Relaxed surfaces of CrSi12As6 (R-3)

Miller indices refer to the conventional cell with roughly a = 6.5 Å, c = 33.2 Å. A slab's termination, or an adsorbate's site, needn't be the most stable one. Unless it was free, the lattice is the bulk crystal's, which may come from another functional.

A (0001) slab (12 As, 2 Cr and 24 Si atoms), relaxed in r2SCAN:
38
Lattice="6.4988 0 0 0 11.2562 0 0 0 25.7008" pbc="T T F"
Cr 0.002 11.234 7.469
Si 4.36 3.741 8.814
Si 1.057 5.636 8.782
Si 4.355 7.529 8.834
Si 1.047 1.826 8.925
Si 1.045 9.412 8.95
Si 4.403 11.237 8.971
As 2.166 3.763 9.925
As 5.407 5.631 9.978
As 2.171 7.488 9.96
As 5.404 1.899 10.079
As 5.412 9.347 10.122
As 2.196 11.25 10.062
Si 2.163 3.752 12.373
Si 5.401 5.643 12.409
Si 2.18 7.52 12.414
Si 5.404 1.868 12.492
Si 5.414 9.376 12.538
Si 2.184 11.239 12.496
Si 1.094 1.884 13.208
Si 4.315 3.77 13.205
Si 1.084 5.633 13.163
Si 4.336 0 13.328
Si 4.319 7.488 13.286
Si 1.098 9.366 13.292
As 1.095 1.852 15.622
As 4.303 3.758 15.639
As 1.087 5.661 15.579
As 4.328 7.52 15.741
As 1.092 9.377 15.722
As 4.333 11.244 15.776
Si 2.096 3.771 16.73
Si 5.452 1.926 16.775
Si 5.454 5.596 16.751
Si 2.139 0.011 16.887
Si 2.145 7.479 16.867
Si 5.442 9.372 16.919
Cr 6.497 3.774 18.232

A (0001) slab (12 As, 2 Cr and 24 Si atoms), relaxed in r2SCAN with the first 18 atoms held:
38
Lattice="6.4988 0 0 0 11.2562 0 0 0 23.9625" pbc="T T F"
As 2.206 0.001 10.023
As 5.395 1.91 10.023
As 2.147 3.717 10.023
As 5.455 5.629 10.023
As 2.146 7.538 10.023
As 5.396 9.345 10.023
Si 5.416 1.883 12.453
Si 2.16 3.748 12.453
Si 5.422 5.624 12.453
Si 2.166 7.512 12.453
Si 5.409 9.377 12.453
Si 2.173 11.253 12.453
Si 4.339 0.004 13.247
Si 1.083 1.869 13.247
Si 4.326 3.756 13.247
Si 1.09 5.632 13.247
Si 4.332 7.497 13.247
Si 1.077 9.384 13.247
Cr 0.001 0 7.407
Cr 3.25 5.628 7.407
Si 4.396 -0.001 8.886
Si 1.051 1.822 8.887
Si 4.302 3.806 8.887
Si 1.146 5.627 8.886
Si 4.301 7.451 8.887
Si 1.052 9.434 8.887
As 1.087 1.876 15.662
As 4.336 3.749 15.662
As 1.083 5.627 15.662
As 4.336 7.504 15.662
As 1.086 9.377 15.662
As 4.333 11.255 15.662
Si 5.419 1.872 16.812
Si 2.17 3.753 16.812
Si 5.416 5.627 16.813
Si 2.17 7.5 16.812
Si 5.419 9.381 16.812
Si 2.166 11.255 16.813
